Relaxed structures from a DFT study of an adlayer of BH on Mo(110)

They can include metastable forms and reference structures, such as a clean host or a free molecule. Learned potentials proposed many of the starting structures, and made any amorphous part.

A slab (B26H26Mo64), relaxed in rev-vdW-DF2 with the first 32 atoms held:
116
Lattice="10.9074 0 0 -3.6358 10.2836 0 0 0 22.5" pbc="T T F"
Mo 0 0 6
Mo 2.727 0 6
Mo 5.454 0 6
Mo 8.181 0 6
Mo -0.909 2.571 6
Mo 1.818 2.571 6
Mo 4.545 2.571 6
Mo 7.272 2.571 6
Mo -1.818 5.142 6
Mo 0.909 5.142 6
Mo 3.636 5.142 6
Mo 6.363 5.142 6
Mo -2.727 7.713 6
Mo 0 7.713 6
Mo 2.727 7.713 6
Mo 5.454 7.713 6
Mo 0.909 1.285 8.226
Mo 3.636 1.285 8.226
Mo 6.363 1.285 8.226
Mo 9.089 1.285 8.226
Mo 0 3.856 8.226
Mo 2.727 3.856 8.226
Mo 5.454 3.856 8.226
Mo 8.181 3.856 8.226
Mo -0.909 6.427 8.226
Mo 1.818 6.427 8.226
Mo 4.545 6.427 8.226
Mo 7.272 6.427 8.226
Mo -1.818 8.998 8.226
Mo 0.909 8.998 8.226
Mo 3.636 8.998 8.226
Mo 6.363 8.998 8.226
Mo 5.476 0.002 10.428
Mo 9.993 2.533 10.376
Mo 7.244 2.595 10.438
Mo 9.059 5.145 10.378
Mo 0.95 5.151 10.378
Mo 0.026 7.709 10.395
Mo 4.536 10.247 10.442
Mo 2.692 0.005 10.461
Mo 1.843 2.559 10.473
Mo 4.538 2.588 10.481
Mo 3.641 5.158 10.543
Mo 6.366 5.163 10.518
Mo 2.742 7.709 10.46
Mo 8.164 7.706 10.475
Mo 7.274 10.263 10.463
Mo 5.448 7.7 10.563
Mo -0.058 3.863 12.434
Mo 3.67 1.204 12.636
Mo 9.021 1.268 12.552
Mo -0.891 6.358 12.554
Mo -1.764 8.933 12.598
Mo 0.903 9.029 12.616
Mo 6.355 1.329 12.662
Mo 8.256 3.782 12.748
Mo 1.741 6.508 12.735
Mo 5.446 3.858 12.838
Mo 4.502 6.423 12.825
Mo 7.356 6.384 12.808
Mo 0.853 1.332 12.916
Mo 2.587 3.8 12.851
Mo 3.556 9.037 12.875
Mo 6.438 8.986 12.857
B -0.901 2.633 14.097
B 0.929 4.884 14.134
B 4.089 2.738 14.157
B 0.218 7.486 14.175
B 4.983 10.108 14.211
B 2.305 0.231 14.305
B -2.949 9.852 14.318
B 5.714 0.031 14.365
B 7.063 2.777 14.419
B 0.9 3.069 14.398
B 8.701 5.43 14.437
B 5.825 5.625 14.419
B 3.11 7.254 14.449
H 0.267 8.702 14.425
B 10.14 0.69 14.513
B 2.479 2.07 14.467
B 2.677 5.466 14.493
B 6.104 7.41 14.532
B -1.384 7.002 14.669
B 8.508 3.756 14.999
B 1.546 6.817 15.123
B 6.636 9.061 15.146
B 3.553 9.652 15.07
B 5.476 3.112 15.154
H 0.371 5.04 15.18
B 7.254 6.16 15.186
B 4.596 6.635 15.176
H 1.239 9.963 15.153
B 6.379 1.483 15.315
H 7.612 1.837 15.256
H 4.563 2.211 15.307
H 9.634 3.001 15.291
H -1.303 5.815 15.315
H -0.817 10.128 15.322
H 8.226 0.16 15.386
H 6.448 5.127 15.434
H 2.455 7.8 15.399
H 3.031 4.853 15.455
H 5.198 7.717 15.495
H -1.802 7.761 15.493
H -2.957 9.266 15.48
H 0.787 3.08 15.598
H 10.169 1.039 15.676
H 2.586 2.017 15.671
H 5.356 3.76 16.163
H 8.279 3.784 16.189
H 3.469 9.207 16.185
H 4.501 6.166 16.28
H 1.319 6.538 16.27
H 7.442 6.494 16.324
H 6.243 9.142 16.278
H 6.326 1.31 16.508

A slab (B26H26Mo64), relaxed in rev-vdW-DF2 with the first 32 atoms held:
116
Lattice="10.9074 0 0 -3.6358 10.2836 0 0 0 22.5" pbc="T T F"
Mo 0 0 6
Mo 2.727 0 6
Mo 5.454 0 6
Mo 8.181 0 6
Mo -0.909 2.571 6
Mo 1.818 2.571 6
Mo 4.545 2.571 6
Mo 7.272 2.571 6
Mo -1.818 5.142 6
Mo 0.909 5.142 6
Mo 3.636 5.142 6
Mo 6.363 5.142 6
Mo -2.727 7.713 6
Mo 0 7.713 6
Mo 2.727 7.713 6
Mo 5.454 7.713 6
Mo 0.909 1.285 8.226
Mo 3.636 1.285 8.226
Mo 6.363 1.285 8.226
Mo 9.089 1.285 8.226
Mo 0 3.856 8.226
Mo 2.727 3.856 8.226
Mo 5.454 3.856 8.226
Mo 8.181 3.856 8.226
Mo -0.909 6.427 8.226
Mo 1.818 6.427 8.226
Mo 4.545 6.427 8.226
Mo 7.272 6.427 8.226
Mo -1.818 8.998 8.226
Mo 0.909 8.998 8.226
Mo 3.636 8.998 8.226
Mo 6.363 8.998 8.226
Mo 0.015 0.037 10.443
Mo -0.875 2.548 10.433
Mo 4.52 2.586 10.405
Mo 7.281 2.585 10.397
Mo -1.809 5.181 10.418
Mo 6.325 5.163 10.441
Mo 8.127 7.704 10.399
Mo -0.92 10.249 10.418
Mo 1.865 10.229 10.443
Mo 8.189 0 10.452
Mo 1.815 2.569 10.485
Mo 0.947 5.125 10.484
Mo 3.607 5.133 10.507
Mo 0.02 7.685 10.469
Mo 2.765 7.696 10.537
Mo 5.439 7.718 10.498
Mo 8.187 3.867 12.467
Mo 3.737 1.143 12.551
Mo 6.314 1.354 12.571
Mo -0.991 6.461 12.637
Mo -1.796 8.932 12.61
Mo 6.477 9.115 12.592
Mo 9.041 1.322 12.704
Mo -0.078 3.917 12.665
Mo 5.555 3.853 12.712
Mo 1.025 1.378 12.816
Mo 4.526 6.293 12.805
Mo 7.279 6.39 12.797
Mo 0.844 8.947 12.774
Mo 2.808 3.668 12.878
Mo 1.739 6.446 12.864
Mo 3.877 9.028 13.086
B 4.458 2.48 14.146
B 2.374 0.11 14.155
B 2.158 10.164 14.162
B 7.44 0.518 14.258
B 9.306 2.83 14.336
B 3.033 5.359 14.264
B 2.297 8.156 14.305
B -3.169 10.063 14.26
B 2.76 1.873 14.45
B 7.544 2.911 14.383
B 1.266 3.078 14.419
B 7.096 4.631 14.383
B 0.188 5.556 14.401
B 7.317 8.136 14.449
H 4.277 5.493 14.492
B 5.895 7.064 14.547
H 9.68 1.667 14.573
H 0.633 1.994 14.603
H 5.857 4.349 14.58
H -0.68 6.449 14.589
B 5.548 8.731 14.593
B -0.574 8.895 14.697
B 4.192 7.59 14.774
B -0.766 4.157 14.875
H 6.884 2.352 15.214
B 1.695 5.789 15.243
B 7.265 6.136 15.168
B 1.139 9.128 15.245
H 4.887 2.521 15.268
B 2.416 4.156 15.297
H 0.287 0.104 15.408
H 5.434 0.091 15.368
H 7.951 0.721 15.436
B 4.324 9.636 15.419
H -0.939 10.014 15.355
B 8.491 3.837 15.539
H -1.689 4.914 15.48
H -1.036 8.12 15.485
H 7.83 8.33 15.512
H 2.728 1.742 15.647
H 1.982 8.138 15.558
B 0.725 4.343 15.705
H 6.068 6.384 15.689
H 5.627 9.546 15.66
H 3.868 7.217 15.865
H 7.987 6.358 16.098
H 3.107 3.796 16.205
H 1.79 6.489 16.215
H 0.913 9.258 16.434
H 3.754 9.376 16.438
H 8.326 3.628 16.708
H 0.509 4.307 16.892

A slab (B26H26Mo64), relaxed in rev-vdW-DF2 with the first 32 atoms held:
116
Lattice="10.9074 0 0 -3.6358 10.2836 0 0 0 22.5" pbc="T T F"
Mo 0 0 6
Mo 2.727 0 6
Mo 5.454 0 6
Mo 8.181 0 6
Mo -0.909 2.571 6
Mo 1.818 2.571 6
Mo 4.545 2.571 6
Mo 7.272 2.571 6
Mo -1.818 5.142 6
Mo 0.909 5.142 6
Mo 3.636 5.142 6
Mo 6.363 5.142 6
Mo -2.727 7.713 6
Mo 0 7.713 6
Mo 2.727 7.713 6
Mo 5.454 7.713 6
Mo 0.909 1.285 8.226
Mo 3.636 1.285 8.226
Mo 6.363 1.285 8.226
Mo 9.089 1.285 8.226
Mo 0 3.856 8.226
Mo 2.727 3.856 8.226
Mo 5.454 3.856 8.226
Mo 8.181 3.856 8.226
Mo -0.909 6.427 8.226
Mo 1.818 6.427 8.226
Mo 4.545 6.427 8.226
Mo 7.272 6.427 8.226
Mo -1.818 8.998 8.226
Mo 0.909 8.998 8.226
Mo 3.636 8.998 8.226
Mo 6.363 8.998 8.226
Mo 0.035 0.03 10.406
Mo 8.207 0.036 10.433
Mo 4.538 2.566 10.402
Mo 7.284 2.614 10.434
Mo 6.325 5.184 10.442
Mo 8.131 7.713 10.375
Mo -0.883 10.228 10.431
Mo 1.859 10.256 10.432
Mo -0.884 2.561 10.467
Mo 1.817 2.557 10.475
Mo 0.9 5.074 10.466
Mo 3.581 5.117 10.482
Mo 9.066 5.147 10.479
Mo 0.012 7.652 10.473
Mo 5.445 7.732 10.462
Mo 2.741 7.722 10.683
Mo 3.762 1.111 12.575
Mo 6.386 1.418 12.628
Mo 5.509 3.887 12.641
Mo 8.116 3.892 12.616
Mo -1.075 6.488 12.6
Mo -1.776 8.955 12.59
Mo 6.499 9.126 12.55
Mo 1.015 1.333 12.728
Mo 9.212 1.418 12.66
Mo 1.583 6.095 12.762
Mo 4.427 6.321 12.791
Mo 7.19 6.467 12.798
Mo 2.893 3.603 12.859
Mo -0.136 3.896 12.881
Mo 0.957 8.968 12.931
Mo 3.981 9.417 12.871
B 2.839 7.747 13.228
H 1.698 7.611 13.995
B 2.308 0.097 14.142
B 4.566 2.315 14.222
B -3.195 10.052 14.238
B 1.334 2.948 14.298
B 6.958 4.803 14.323
B 2.986 5.257 14.261
B 0.051 5.609 14.331
B 5.261 0.433 14.359
B 7.585 2.197 14.441
H 5.74 4.397 14.447
B 2.758 1.829 14.467
H 0.589 1.956 14.529
H 4.154 5.606 14.541
H -0.783 6.514 14.535
B 5.74 7.196 14.521
B 7.201 8.164 14.48
B 7.006 0.563 14.56
B 9.187 2.812 14.565
B 4.119 7.846 14.587
B 5.506 8.899 14.571
B -0.599 8.904 14.735
H 9.783 1.903 15.104
B 7.098 6.303 15.146
H 6.734 2.815 15.163
B 0.647 4.233 15.187
B -1.082 4.275 15.184
B 1.583 5.709 15.174
B 1.039 9.295 15.165
H 4.879 2.688 15.322
B 7.778 3.649 15.345
B 2.355 4.084 15.315
H -0.87 10.035 15.346
H 0.269 0.161 15.365
B 4.113 9.51 15.359
H 7.605 1.225 15.459
H 3.508 7.444 15.535
H -1.103 8.11 15.477
H 7.769 8.402 15.507
H 4.715 0.293 15.572
H 5.46 9.693 15.593
H 2.778 1.689 15.665
H 5.869 6.517 15.65
H -1.616 5.131 15.818
H 1.615 8.716 16.036
H -0.138 3.86 16.135
H 7.754 6.361 16.146
H 1.646 6.494 16.077
H 2.926 3.736 16.304
H 7.727 3.721 16.548
H 3.758 9.377 16.498
